Relaxed surfaces of Zr3Ca2O8 (P-1)

Miller indices refer to the conventional cell with roughly a = 6.4 Å, b = 7.4 Å, c = 8.2 Å, alpha = 77.1°, beta = 75.0°, gamma = 73.2°. A slab's termination, or an adsorbate's site, needn't be the most stable one. Unless it was free, the lattice is the bulk crystal's, which may come from another functional.

A (10-2) slab (16 Ca, 64 O and 24 Zr atoms), relaxed in r2SCAN:
104
Lattice="7.5524 0 0 -1.7647 15.8279 0 0 0 25.7114" pbc="T T F"
O 5.44 7.265 7.269
O 0.339 10.571 7.607
O 0.263 4.155 7.746
O 2.205 7.623 7.668
O 5.713 0.701 7.896
O 3.194 10.83 7.918
O 5.414 13.804 7.963
Ca 5.898 9.432 8.082
Ca 0.014 12.702 8.203
O 2.41 13.885 8.245
Ca -0.108 6.381 8.337
Zr 3.955 6.773 8.367
Ca 5.902 3.117 8.541
Zr 1.67 9.41 8.479
Zr 3.883 0.049 8.583
O 3.412 2.215 8.635
Zr 3.929 12.49 8.576
O 0.104 15.377 8.653
Zr 5.637 15.705 8.651
Zr 1.728 3.422 8.781
O 0.353 1.872 9.147
O -0.014 8.443 9.224
O 2.451 5.271 9.317
O 5.276 5.355 9.316
O 5.565 11.331 9.287
O 4.228 8.332 9.545
O 0.069 12.619 10.411
O 4.251 0.011 10.518
O 2.088 9.66 10.566
O 3.843 12.802 10.601
O 5.272 15.732 10.648
O 0.062 5.883 10.828
O 6.016 3.052 10.935
O 1.556 3.305 10.893
Ca 0.254 14.68 11.133
Ca 3.776 2.309 11.213
Zr 5.925 11.796 11.203
Zr 0.088 1.906 11.292
Zr 5.693 5.406 11.344
Zr 1.938 5.352 11.397
Ca 0.15 8.366 11.428
Zr 3.724 8.706 11.468
Ca 1.787 11.649 11.574
Zr 3.732 14.52 11.697
O 5.362 7.399 11.85
O 3.82 4.639 11.875
O 2.3 7.277 11.921
O 1.752 0.819 12.096
O 4.357 10.539 12.209
O -0.362 10.64 12.284
O 1.966 13.839 12.323
O 5.763 13.541 12.353
O 3.838 1.993 13.388
O 0.041 2.291 13.358
O 6.166 5.192 13.427
O 1.447 5.292 13.503
O 4.052 15.013 13.615
O 3.504 8.554 13.79
O 1.984 11.193 13.837
O 0.442 8.433 13.861
Zr 2.072 1.312 14.015
Ca 4.017 4.182 14.138
Zr 2.08 7.126 14.243
Ca 5.654 7.466 14.283
Zr 3.866 10.48 14.315
Zr 0.111 10.426 14.367
Zr 5.716 13.926 14.42
Zr -0.121 4.036 14.509
Ca 2.029 13.523 14.498
Ca 5.55 1.152 14.579
O 4.248 12.527 14.818
O -0.212 12.78 14.776
O 5.742 9.949 14.884
O 0.532 0.099 15.063
O 1.961 3.03 15.11
O 3.716 6.172 15.146
O 1.553 15.821 15.193
O 5.735 3.213 15.3
O 1.576 7.5 16.167
O 0.239 4.5 16.424
O 0.528 10.477 16.396
O 3.353 10.561 16.394
O 5.818 7.389 16.487
O 5.451 13.96 16.565
Zr 4.076 12.41 16.93
Zr 0.168 0.127 17.06
O 5.7 0.455 17.059
Zr 1.875 3.342 17.136
O 2.392 13.617 17.076
Zr 1.921 15.783 17.128
Zr 4.134 6.422 17.232
Ca -0.098 12.715 17.17
Zr 1.849 9.059 17.344
Ca 5.912 9.451 17.374
O 3.394 1.946 17.467
Ca 5.79 3.13 17.508
Ca -0.094 6.399 17.63
O 0.39 2.028 17.748
O 2.61 5.002 17.793
O 0.091 15.131 17.815
O 3.599 8.208 18.044
O 5.541 11.677 17.965
O 5.465 5.261 18.104
O 0.364 8.567 18.442

A (122) slab (16 Ca, 64 O and 24 Zr atoms), relaxed in r2SCAN with the first 46 atoms held:
104
Lattice="9.688 0 0 4.3455 11.8485 0 0 0 26.425" pbc="T T F"
O 6.506 3.095 10.918
O 11.583 8.224 11.066
O 8.833 9.181 11.102
O 3.679 1.041 11.18
O 11.207 11.386 11.344
Zr 9.153 11.193 11.402
Ca 4.339 3.116 11.561
Zr 1.646 0.763 11.661
Ca 7.952 1.645 11.708
Zr 10.569 4.082 11.688
Ca 3.497 6.52 11.668
Zr 9.803 7.401 11.715
Zr 12.741 10.007 11.688
Ca 7.111 5.049 11.815
O 4.588 8.628 12.031
Zr 6.642 8.821 11.973
O 7.77 7.123 12.195
O 6.962 10.832 12.273
O 13.9 11.789 12.309
O 4.943 5.07 12.457
O 8.836 3.825 12.731
O 11.113 5.818 12.723
O 1.88 2.505 12.815
O 9.546 11.216 13.61
O 10.001 7.903 13.702
O 12.278 9.896 13.694
O 6.483 8.651 13.968
O 7.214 1.932 14.116
O 4.464 2.888 14.152
O 3.656 6.597 14.23
O 6.838 5.093 14.394
Zr 4.784 4.9 14.452
Ca 4.315 8.672 14.61
Ca 8.817 0.227 14.717
Zr 8.373 3.714 14.737
Zr 11.311 6.319 14.71
Zr 10.545 9.638 14.737
Zr 5.435 1.109 14.764
Ca 7.929 7.201 14.757
Ca 7.088 10.605 14.864
Zr 2.273 2.528 15.023
O 9.907 2.335 15.081
O 3.401 0.831 15.245
O 2.593 4.54 15.323
O 9.531 5.496 15.359
O 4.92 10.625 15.507
O 9.552 0.13 7.562
O 4.922 8.514 7.576
O 7.057 10.785 7.739
O 8.016 7.146 7.851
O 10.814 9.325 7.949
O 8.701 3.706 8.036
O 1.9 2.777 8.182
O 11.118 5.744 8.156
Ca 8.722 9.396 8.424
Zr 5.257 10.43 8.357
O 4.717 3.197 8.55
Zr 9.098 5.602 8.516
Ca 3.418 0.915 8.639
Zr 9.798 1.809 8.625
Zr 6.013 7.179 8.587
Ca 12.351 8.042 8.557
Zr 2.968 4.473 8.658
Ca 11.503 11.224 8.774
Zr 6.7 3.296 8.997
O 4.223 6.174 9.038
O 7.766 1.571 9.141
O 6.996 5.304 9.35
O 9.316 11.396 9.423
O 1.377 0.319 9.692
O 13.293 10.072 9.702
O 6.357 8.621 9.836
O 9.569 5.656 10.536
O 9.984 2.421 10.65
O 2.66 4.374 10.597
O 8.767 9.346 15.828
O 11.13 11.299 15.775
O 11.545 8.065 15.889
O 5.069 5.1 16.589
O 5.703 1.553 16.733
O 7.821 3.648 16.723
O 2.11 2.324 17.002
O 4.43 8.417 17.075
O 9.003 0.301 17.284
O 7.203 7.547 17.387
Zr 4.726 10.425 17.428
Ca 9.611 2.497 17.651
Zr 6.971 0.063 17.8
Ca 3.662 0.957 17.786
Zr 5.413 6.542 17.838
Zr 8.458 9.248 17.767
Ca 8.763 5.679 17.868
Zr 12.017 8.118 17.909
O 6.709 10.524 17.875
Ca 2.704 4.324 18.001
Zr 6.169 3.291 18.068
O 9.526 10.944 18.243
O 9.996 7.977 18.269
O 12.413 10.014 18.389
O 10.3 4.396 18.476
O 3.41 6.574 18.574
O 4.369 2.936 18.686
O 6.504 5.207 18.849
O 7.217 1.742 18.863

A (02-1) slab (16 Ca, 64 O and 24 Zr atoms), relaxed in r2SCAN:
104
Lattice="6.3379 0 0 -0.5071 18.202 0 0 0 27.7889" pbc="T T F"
O -0.4 17.782 8.32
O -0.366 14.699 8.384
O 3.158 2.026 8.51
O 6.021 10.619 8.626
O 3.105 12.389 8.613
O 6.227 3.947 8.677
O 5.932 6.949 8.787
O 3.069 5.125 9.024
Ca 0.848 12.714 8.993
Ca 4.289 0.006 9.059
Ca 1.063 1.469 9.209
Zr 1.007 5.495 9.246
Zr 4.366 3.27 9.373
O 2.014 7.547 9.351
Zr 0.208 16.257 9.367
Zr 3.989 7.035 9.491
Ca 3.953 14.302 9.453
Zr 0.479 9.035 9.568
Zr 4.132 11.034 9.578
O 4.659 8.923 9.965
O 5.275 1.622 10.069
O 2.127 10.315 10.053
O 5.262 12.635 10.224
O 1.75 17.672 10.239
O 1.657 14.746 10.266
O 4.852 16.332 10.506
O 0.691 5.285 11.181
O 4.169 3.744 11.358
O 4.141 6.642 11.371
O 1.332 1.751 11.497
O 0.579 9.055 11.6
O 4.056 11.002 11.806
O 3.824 14.1 12.001
O 1.027 12.351 12.056
Zr 2.077 0.032 12.181
Zr 2.087 10.408 12.204
Zr 5.303 12.683 12.24
Zr 1.819 14.395 12.239
Ca 5.519 1.738 12.285
Ca 1.855 6.934 12.357
Ca 2.13 3.473 12.538
Zr 5.151 5.157 12.529
Ca 4.946 8.575 12.474
Zr 4.692 16.118 12.582
O 2.606 16.355 12.713
O -0.309 17.704 12.738
O -0.188 14.658 12.83
O 3.459 1.277 13.13
O 2.819 8.753 13.075
O 6.135 3.66 13.443
O -0.183 6.665 13.514
O 3.287 5.308 13.554
O 4.885 12.349 14.235
O 2.017 10.992 14.275
O 2.036 13.997 14.346
O 5.353 8.904 14.714
O 4.713 16.38 14.659
O 2.022 2.999 14.959
O 5.566 1.302 15.076
O 1.636 18.154 15.05
Zr 3.48 1.538 15.207
Ca 3.225 9.081 15.315
Zr 3.021 12.499 15.26
Ca -0.296 14.184 15.25
Ca -0.021 10.722 15.432
Zr 2.869 4.974 15.549
Ca 2.653 15.919 15.504
Zr 0.014 3.261 15.55
Zr 6.085 7.248 15.585
Zr -0.243 17.625 15.608
O 0.806 5.305 15.733
O 4.347 3.557 15.788
O 4.116 6.655 15.983
O 1.255 8.602 16.189
O 0.501 15.906 16.292
O 4.031 11.015 16.418
O 4.003 13.913 16.431
O 1.142 12.372 16.607
O 3.32 1.324 17.283
O 0.177 2.911 17.523
O 2.909 5.022 17.565
O -0.423 18.187 17.55
O 6.045 7.342 17.736
O 2.897 16.035 17.72
O 3.513 8.734 17.824
Zr 4.04 6.623 18.211
Zr 1.355 8.621 18.221
Ca 4.219 3.355 18.336
Zr 4.183 10.622 18.298
Zr 1.626 1.399 18.421
O -0.181 10.11 18.438
Zr 3.805 14.387 18.416
Zr 0.827 12.162 18.543
Ca 0.771 16.188 18.58
Ca 3.883 17.651 18.73
Ca 0.986 4.942 18.796
O 5.103 12.532 18.764
O 2.24 10.707 19.002
O 1.945 13.71 19.112
O 5.067 5.268 19.176
O 2.151 7.038 19.163
O 5.013 15.63 19.278
O 2.2 2.958 19.405
O 1.727 18.076 19.469
